Relaxed point defects in Y5Ni2Pb (I4/mcm)

Each is one defect in a periodic cell, named by the atoms that it adds and removes. Nearby atoms may have rearranged, and its site needn't be the most stable one. Unless it was free, the lattice is the bulk crystal's, which may come from another functional.

One interstitial H atom (HNi4Pb2Y10), relaxed in r2SCAN with the lattice free:
17
Lattice="-7.6942 0 -0.0001 -7.6942 -7.6942 -0.0001 19.2355 19.2354 6.737" pbc="T T T"
Y -6.481 -2.591 1.78
Y -2.623 -1.15 1.833
Y -5.04 1.267 1.833
Y -1.182 2.707 1.78
Pb 3.863 3.905 3.354
H 3.863 7.752 3.354
Pb 7.71 7.752 3.354
Y 2.654 6.544 4.875
Y 5.071 8.961 4.875
Y 8.908 10.402 4.928
Y 6.512 12.797 4.928
Y 11.557 11.599 6.722
Ni 8.708 12.597 6.735
Ni 12.555 14.449 6.71
Y 15.404 15.446 6.723
Ni 10.559 16.444 6.71
Ni 14.407 18.296 6.735
